Relaxed structures from a DFT study of the reaction BH3(g) → BH2* + H* (dissociative adsorption; BH2 goes to the Sn atom and H to the Si atom) at the two atoms of one dimer (bare Si and bare Sn) on clean Si(001)-2×1

They can include metastable forms and reference structures, such as a clean host or a free molecule. Learned potentials proposed many of the starting structures, and made any amorphous part.

A slab (BH35Si111Sn), relaxed in r2SCAN+rVV10 with the first 64 atoms held:
148
Lattice="15.3748 0 0 0 15.3748 0 0 0 25" pbc="T T F"
H 1.922 0.789 6
H 5.766 0.789 6
H 9.609 0.789 6
H 13.453 0.789 6
H 1.922 3.055 6
H 5.766 3.055 6
H 9.609 3.055 6
H 13.453 3.055 6
H 1.922 4.633 6
H 5.766 4.633 6
H 9.609 4.633 6
H 13.453 4.633 6
H 1.922 6.899 6
H 5.766 6.899 6
H 9.609 6.899 6
H 13.453 6.899 6
H 1.922 8.476 6
H 5.766 8.476 6
H 9.609 8.476 6
H 13.453 8.476 6
H 1.922 10.742 6
H 5.766 10.742 6
H 9.609 10.742 6
H 13.453 10.742 6
H 1.922 12.32 6
H 5.766 12.32 6
H 9.609 12.32 6
H 13.453 12.32 6
H 1.922 14.586 6
H 5.766 14.586 6
H 9.609 14.586 6
H 13.453 14.586 6
Si 1.922 1.922 6.968
Si 5.766 1.922 6.968
Si 9.609 1.922 6.968
Si 13.453 1.922 6.968
Si 1.922 5.766 6.968
Si 5.766 5.766 6.968
Si 9.609 5.766 6.968
Si 13.453 5.766 6.968
Si 1.922 9.609 6.968
Si 5.766 9.609 6.968
Si 9.609 9.609 6.968
Si 13.453 9.609 6.968
Si 1.922 13.453 6.968
Si 5.766 13.453 6.968
Si 9.609 13.453 6.968
Si 13.453 13.453 6.968
Si 0 1.922 8.327
Si 3.844 1.922 8.327
Si 7.687 1.922 8.327
Si 11.531 1.922 8.327
Si 0 5.766 8.327
Si 3.844 5.766 8.327
Si 7.687 5.766 8.327
Si 11.531 5.766 8.327
Si 0 9.609 8.327
Si 3.844 9.609 8.327
Si 7.687 9.609 8.327
Si 11.531 9.609 8.327
Si 0 13.453 8.327
Si 3.844 13.453 8.327
Si 7.687 13.453 8.327
Si 11.531 13.453 8.327
Si 3.907 0.001 9.685
Si 7.675 0.011 9.701
Si 11.575 0.01 9.702
Si 15.354 0 9.684
Si 3.855 3.836 9.672
Si 7.633 3.84 9.676
Si 11.573 3.829 9.666
Si 15.325 3.836 9.672
Si 3.898 7.695 9.669
Si 7.669 7.693 9.68
Si 11.608 7.7 9.669
Si 15.361 7.689 9.682
Si 3.864 11.529 9.693
Si 7.631 11.526 9.701
Si 11.517 11.523 9.711
Si 15.304 11.532 9.679
Si 1.897 3.843 10.939
Si 9.61 3.838 10.905
Si 1.954 7.689 10.939
Si 9.652 7.748 10.911
Si 1.885 11.531 10.937
Si 1.949 15.371 10.939
Si 9.627 0.04 11.003
Si 9.556 11.491 11.021
Si 5.729 3.827 11.112
Si 13.446 3.823 11.119
Si 5.774 7.713 11.115
Si 13.489 7.693 11.133
Si 13.418 11.527 11.137
Si 13.476 15.366 11.144
Si 5.742 11.521 11.16
Si 5.793 15.371 11.152
Si 9.697 5.794 12.12
Si 1.914 1.919 12.262
Si 1.938 5.766 12.265
Si 1.91 9.611 12.265
Si 1.912 13.451 12.267
Si 9.592 13.463 12.294
Si 9.579 2.003 12.358
Si 9.567 9.557 12.397
Si 13.497 5.743 12.496
Si 5.725 5.769 12.457
Si 13.44 9.612 12.548
Si 5.744 1.925 12.555
Si 13.461 1.912 12.55
Si 5.769 9.599 12.583
Si 5.757 13.449 12.563
Si 13.445 13.446 12.553
Si 7.838 5.752 13.463
Si 11.471 5.8 13.691
Si 3.72 1.81 13.801
Si 0.11 2.024 13.806
Si 0.118 5.651 13.788
Si 3.755 5.873 13.802
Si 3.722 9.499 13.797
Si 0.093 9.713 13.797
Si 0.098 13.34 13.806
Si 7.776 13.345 13.834
Si 11.415 13.531 13.807
Si 3.723 13.556 13.804
Si 11.463 1.776 13.868
Si 7.721 2.055 13.895
Si 11.451 9.481 13.852
Si 7.746 9.572 13.938
Si 2.857 3.848 14.532
Si 10.639 3.823 14.495
Si 0.985 7.685 14.528
Si 2.837 11.525 14.539
Si 10.545 11.494 14.519
Si 0.987 15.366 14.541
Si 8.65 0.008 14.587
Si 8.4 7.463 14.925
Si 8.327 4.079 15.024
Si 8.337 11.497 15.228
Si 0.632 3.846 15.259
Si 3.21 7.686 15.257
Si 0.612 11.523 15.263
Si 10.881 15.334 15.257
Si 3.211 15.37 15.266
Sn 11 7.555 15.667
H 7.703 6.66 16.187
H 6.403 5.191 16.617
B 7.603 5.235 16.588
H 8.214 5.318 17.613

A slab (BH35Si111Sn), relaxed in r2SCAN+rVV10 with the first 64 atoms held:
148
Lattice="15.3748 0 0 0 15.3748 0 0 0 25" pbc="T T F"
H 1.922 0.789 6
H 5.766 0.789 6
H 9.609 0.789 6
H 13.453 0.789 6
H 1.922 3.055 6
H 5.766 3.055 6
H 9.609 3.055 6
H 13.453 3.055 6
H 1.922 4.633 6
H 5.766 4.633 6
H 9.609 4.633 6
H 13.453 4.633 6
H 1.922 6.899 6
H 5.766 6.899 6
H 9.609 6.899 6
H 13.453 6.899 6
H 1.922 8.476 6
H 5.766 8.476 6
H 9.609 8.476 6
H 13.453 8.476 6
H 1.922 10.742 6
H 5.766 10.742 6
H 9.609 10.742 6
H 13.453 10.742 6
H 1.922 12.32 6
H 5.766 12.32 6
H 9.609 12.32 6
H 13.453 12.32 6
H 1.922 14.586 6
H 5.766 14.586 6
H 9.609 14.586 6
H 13.453 14.586 6
Si 1.922 1.922 6.968
Si 5.766 1.922 6.968
Si 9.609 1.922 6.968
Si 13.453 1.922 6.968
Si 1.922 5.766 6.968
Si 5.766 5.766 6.968
Si 9.609 5.766 6.968
Si 13.453 5.766 6.968
Si 1.922 9.609 6.968
Si 5.766 9.609 6.968
Si 9.609 9.609 6.968
Si 13.453 9.609 6.968
Si 1.922 13.453 6.968
Si 5.766 13.453 6.968
Si 9.609 13.453 6.968
Si 13.453 13.453 6.968
Si 0 1.922 8.327
Si 3.844 1.922 8.327
Si 7.687 1.922 8.327
Si 11.531 1.922 8.327
Si 0 5.766 8.327
Si 3.844 5.766 8.327
Si 7.687 5.766 8.327
Si 11.531 5.766 8.327
Si 0 9.609 8.327
Si 3.844 9.609 8.327
Si 7.687 9.609 8.327
Si 11.531 9.609 8.327
Si 0 13.453 8.327
Si 3.844 13.453 8.327
Si 7.687 13.453 8.327
Si 11.531 13.453 8.327
Si 3.91 0 9.681
Si 7.676 0 9.688
Si 11.598 0 9.682
Si 15.361 0 9.686
Si 3.862 3.844 9.685
Si 7.629 3.843 9.684
Si 11.548 3.841 9.684
Si 15.315 3.841 9.678
Si 3.904 7.687 9.683
Si 7.661 7.687 9.68
Si 11.586 7.687 9.685
Si 15.35 7.687 9.689
Si 3.862 11.531 9.685
Si 7.629 11.532 9.684
Si 11.548 11.533 9.684
Si 15.315 11.534 9.678
Si 1.956 0 10.94
Si 9.648 0 10.946
Si 1.892 3.843 10.939
Si 9.585 3.849 10.947
Si 1.948 7.688 10.94
Si 9.623 7.687 10.936
Si 1.892 11.532 10.939
Si 9.585 11.525 10.947
Si 5.795 0 11.14
Si 13.484 0 11.143
Si 5.74 3.842 11.141
Si 13.429 3.835 11.132
Si 5.79 7.688 11.144
Si 13.468 7.688 11.149
Si 5.74 11.533 11.141
Si 13.429 11.54 11.132
Si 1.922 1.922 12.268
Si 9.61 1.924 12.277
Si 1.92 5.765 12.266
Si 9.587 5.775 12.26
Si 1.921 9.61 12.267
Si 9.586 9.599 12.26
Si 1.922 13.453 12.267
Si 9.611 13.45 12.277
Si 5.765 1.92 12.549
Si 13.451 5.749 12.542
Si 5.77 9.613 12.55
Si 13.451 9.626 12.541
Si 5.765 13.455 12.55
Si 13.452 1.92 12.552
Si 5.77 5.762 12.55
Si 13.452 13.455 12.553
Si 3.737 1.815 13.803
Si 11.431 1.786 13.82
Si 0.107 2.028 13.804
Si 7.788 2.024 13.809
Si 0.103 5.652 13.801
Si 7.812 5.651 13.79
Si 11.407 5.766 13.768
Si 3.738 5.871 13.8
Si 3.739 9.505 13.8
Si 11.407 9.612 13.767
Si 0.102 9.722 13.801
Si 7.811 9.723 13.79
Si 0.107 13.346 13.803
Si 7.788 13.35 13.809
Si 3.737 13.562 13.803
Si 11.43 13.591 13.821
Si 0.992 0 14.538
Si 8.678 0 14.546
Si 2.852 3.844 14.537
Si 10.498 3.778 14.522
Si 0.98 7.687 14.532
Si 2.852 11.533 14.537
Si 10.497 11.599 14.523
Si 8.376 7.687 14.806
Si 3.216 0.001 15.263
Si 10.903 0.001 15.287
Si 0.628 3.842 15.264
Si 8.287 3.837 15.274
Si 3.207 7.688 15.253
Si 0.628 11.533 15.264
Si 8.286 11.537 15.274
Sn 11.129 7.689 15.577
H 7.77 7.686 16.321
B 9.025 7.687 16.802
H 9.089 6.643 17.377
H 9.087 8.73 17.378

A slab (BH35Si111Sn), relaxed in r2SCAN+rVV10 with the first 64 atoms held:
148
Lattice="15.3748 0 0 0 15.3748 0 0 0 25" pbc="T T F"
H 1.922 0.789 6
H 5.766 0.789 6
H 9.609 0.789 6
H 13.453 0.789 6
H 1.922 3.055 6
H 5.766 3.055 6
H 9.609 3.055 6
H 13.453 3.055 6
H 1.922 4.633 6
H 5.766 4.633 6
H 9.609 4.633 6
H 13.453 4.633 6
H 1.922 6.899 6
H 5.766 6.899 6
H 9.609 6.899 6
H 13.453 6.899 6
H 1.922 8.476 6
H 5.766 8.476 6
H 9.609 8.476 6
H 13.453 8.476 6
H 1.922 10.742 6
H 5.766 10.742 6
H 9.609 10.742 6
H 13.453 10.742 6
H 1.922 12.32 6
H 5.766 12.32 6
H 9.609 12.32 6
H 13.453 12.32 6
H 1.922 14.586 6
H 5.766 14.586 6
H 9.609 14.586 6
H 13.453 14.586 6
Si 1.922 1.922 6.968
Si 5.766 1.922 6.968
Si 9.609 1.922 6.968
Si 13.453 1.922 6.968
Si 1.922 5.766 6.968
Si 5.766 5.766 6.968
Si 9.609 5.766 6.968
Si 13.453 5.766 6.968
Si 1.922 9.609 6.968
Si 5.766 9.609 6.968
Si 9.609 9.609 6.968
Si 13.453 9.609 6.968
Si 1.922 13.453 6.968
Si 5.766 13.453 6.968
Si 9.609 13.453 6.968
Si 13.453 13.453 6.968
Si 0 1.922 8.327
Si 3.844 1.922 8.327
Si 7.687 1.922 8.327
Si 11.531 1.922 8.327
Si 0 5.766 8.327
Si 3.844 5.766 8.327
Si 7.687 5.766 8.327
Si 11.531 5.766 8.327
Si 0 9.609 8.327
Si 3.844 9.609 8.327
Si 7.687 9.609 8.327
Si 11.531 9.609 8.327
Si 0 13.453 8.327
Si 3.844 13.453 8.327
Si 7.687 13.453 8.327
Si 11.531 13.453 8.327
Si 3.908 0 9.68
Si 7.671 0 9.685
Si 11.6 0 9.681
Si 15.361 0 9.687
Si 3.861 3.841 9.68
Si 7.632 3.847 9.692
Si 11.538 3.844 9.692
Si 15.322 3.838 9.674
Si 3.901 7.687 9.679
Si 7.66 7.687 9.684
Si 11.584 7.687 9.68
Si 15.362 7.687 9.686
Si 3.861 11.534 9.68
Si 7.633 11.528 9.692
Si 11.539 11.531 9.692
Si 15.322 11.537 9.674
Si 1.956 0.001 10.942
Si 9.646 0 10.934
Si 1.896 3.844 10.939
Si 1.952 7.688 10.949
Si 9.629 7.688 10.939
Si 1.896 11.531 10.939
Si 9.581 3.856 10.981
Si 9.581 11.519 10.981
Si 5.792 0 11.141
Si 13.484 0 11.145
Si 5.733 3.841 11.136
Si 13.434 3.819 11.117
Si 5.779 7.687 11.139
Si 13.474 7.688 11.13
Si 5.733 11.534 11.135
Si 13.435 11.556 11.117
Si 1.923 1.924 12.266
Si 9.609 1.91 12.284
Si 1.923 5.763 12.273
Si 9.557 5.801 12.303
Si 1.923 9.613 12.273
Si 9.558 9.574 12.303
Si 1.923 13.452 12.265
Si 9.61 13.465 12.284
Si 5.757 1.921 12.546
Si 13.499 5.74 12.502
Si 5.754 5.757 12.539
Si 5.754 9.618 12.538
Si 13.499 9.635 12.502
Si 5.758 13.454 12.546
Si 13.455 1.917 12.559
Si 13.455 13.458 12.559
Si 11.489 5.674 13.738
Si 11.488 9.701 13.738
Si 3.735 1.817 13.805
Si 11.431 1.765 13.826
Si 0.112 2.028 13.807
Si 7.78 2.018 13.808
Si 0.11 5.637 13.8
Si 7.755 5.757 13.821
Si 3.738 5.871 13.808
Si 3.738 9.506 13.807
Si 7.756 9.618 13.821
Si 0.11 9.735 13.799
Si 0.113 13.346 13.805
Si 7.779 13.355 13.808
Si 3.735 13.56 13.805
Si 11.431 13.609 13.826
Si 1.004 0 14.534
Si 10.468 3.746 14.504
Si 2.851 3.844 14.547
Si 0.975 7.686 14.493
Si 2.852 11.532 14.546
Si 10.466 11.629 14.505
Si 8.664 -0.001 14.563
Sn 10.425 7.687 14.929
Si 8.269 3.873 15.208
Si 3.181 7.689 15.238
Si 7.779 7.688 15.206
Si 8.268 11.501 15.21
Si 3.225 0.001 15.266
Si 10.895 0 15.309
Si 0.623 3.836 15.277
Si 0.624 11.537 15.275
H 5.637 7.698 15.979
B 6.582 7.688 16.788
H 6.646 6.649 17.388
H 6.657 8.721 17.4
